Relaxed crystal structures

Y3RuO6 (R-3), relaxed in r2SCAN:
{"group": "R-3", "cell": {"a": 9.753, "c": 9.494}, "sites": [["Y", "18f", 0.0477, 0.2675, 0.1674], ["Ru", "3a", 0, 0, 0], ["Ru", "3b", 0, 0, 0.5], ["O", "18f", 0.0319, 0.2088, 0.9032], ["O", "18f", 0.0432, 0.2003, 0.3962]]}
